Relaxed structures from a DFT study of these cases:
- solid Nb(C5H4tBu)2Cl2; molecular crystal, 4 formula units per primitive cell
- gaseous Nb(C5H4tBu)2Cl2; 4 formula units per primitive cell

They can include metastable forms, forms that only their symmetry keeps from distorting, and reference structures, such as a clean host or a free molecule. Many lattices were held, and may come from another functional.

The crystal (NbC18H26Cl2, net moment 4 μB), relaxed in rev-vdW-DF2 with the lattice free:
{"group": "P2_12_12_1", "cell": {"a": 10.22, "b": 12.843, "c": 13.294}, "sites": [["C", "4a", 0.0215, 0.4215, 0.3631], ["C", "4a", 0.0338, 0.4673, 0.9212], ["C", "4a", 0.067, 0.4877, 0.82], ["C", "4a", 0.0816, 0.7751, 0.837], ["C", "4a", 0.0838, 0.3327, 0.4058], ["C", "4a", 0.0847, 0.7288, 0.3333], ["C", "4a", 0.0923, 0.4507, 0.2762], ["C", "4a", 0.1135, 0.384, 0.9559], ["C", "4a", 0.166, 0.415, 0.7911], ["C", "4a", 0.1914, 0.3028, 0.3427], ["C", "4a", 0.1939, 0.3484, 0.8743], ["C", "4a", 0.1974, 0.3782, 0.264], ["C", "4a", 0.2088, 0.1753, 0.7941], ["C", "4a", 0.2213, 0.8046, 0.4728], ["C", "4a", 0.2246, 0.7505, 0.37], ["C", "4a", 0.2289, 0.7972, 0.8468], ["C", "4a", 0.2291, 0.1359, 0.2556], ["C", "4a", 0.2424, 0.1406, 0.443], ["Cl", "4a", 0.0988, 0.5527, 0.5484], ["Cl", "4a", 0.1662, 0.626, 0.0582], ["H", "4a", 0.0246, 0.5473, 0.7717], ["H", "4a", 0.026, 0.8483, 0.8442], ["H", "4a", 0.0295, 0.8023, 0.3293], ["H", "4a", 0.0335, 0.6753, 0.3847], ["H", "4a", 0.0359, 0.0111, 0.534], ["H", "4a", 0.0482, 0.7207, 0.8957], ["H", "4a", 0.0535, 0.2937, 0.4745], ["H", "4a", 0.0587, 0.7414, 0.7628], ["H", "4a", 0.0622, 0.9623, 0.1053], ["H", "4a", 0.0721, 0.5159, 0.2262], ["H", "4a", 0.0853, 0.6953, 0.2569], ["H", "4a", 0.1097, 0.1545, 0.8201], ["H", "4a", 0.1129, 0.3524, 0.0319], ["H", "4a", 0.1251, 0.1142, 0.2611], ["H", "4a", 0.1371, 0.1222, 0.4474], ["H", "4a", 0.168, 0.8788, 0.466], ["H", "4a", 0.1713, 0.7563, 0.5294], ["H", "4a", 0.1789, 0.1771, 0.9992], ["H", "4a", 0.2021, 0.2106, 0.7186], ["H", "4a", 0.2024, 0.9333, 0.9411], ["H", "4a", 0.2087, 0.4094, 0.7161], ["H", "4a", 0.2119, 0.9359, 0.7535], ["H", "4a", 0.2295, 0.816, 0.011], ["H", "4a", 0.2323, 0.6199, 0.7023], ["H", "4a", 0.2332, 0.8968, 0.2881], ["H", "4a", 0.2442, 0.1777, 0.1843], ["Nb", "4a", 0.2394, 0.474, 0.4163]]}

A free molecule (18 C, 2 Cl, 26 H and 1 Nb atoms, net moment 1 μB), relaxed in rev-vdW-DF2:
47
pbc="F F F"
H -3.307 -3.306 -2.673
H -3.926 -2.661 -1.137
H -2.29 -3.379 -1.208
H -3.888 -1.126 -3.736
H -3.147 0.4 -3.183
H -4.392 -0.399 -2.186
H -1.575 -2.119 -3.989
H -0.453 -2.179 -2.599
H -0.829 -0.619 -3.4
H 1.56 3.069 3.321
H 0.461 1.717 2.923
H 0.792 3.006 1.721
H 3.855 3.216 2.267
H 3.091 3.196 0.655
H 4.366 2.014 1.05
H 3.336 1.466 3.967
H 3.964 0.252 2.83
H 2.342 0.041 3.554
H -1.193 2.204 0.778
H -2.253 0.298 2.355
H 2.281 -2.068 -1.111
H 1.158 0.039 -2.355
H -1.122 1.24 -1.747
H -2.801 -1.841 0.838
H 2.851 -1.352 1.407
H 1.069 2.087 -0.591
Cl -0.041 -3.049 0.131
Cl 0.108 -1.154 2.823
C -3.021 -2.769 -1.756
C -3.531 -0.577 -2.85
C -1.246 -1.588 -3.081
C 1.234 2.387 2.519
C 3.5 2.56 1.456
C 3.052 0.778 3.155
C -2.438 -1.398 -2.128
C 2.435 1.58 2
C -1.539 1.226 0.456
C -2.122 0.236 1.279
C 2.135 -1.079 -0.687
C 1.52 0.018 -1.33
C -1.489 0.703 -0.875
C -2.405 -0.897 0.474
C 2.43 -0.699 0.648
C 1.461 1.092 -0.387
C -2.05 -0.608 -0.886
C 2.049 0.671 0.842
Nb 0.01 -0.632 0.444
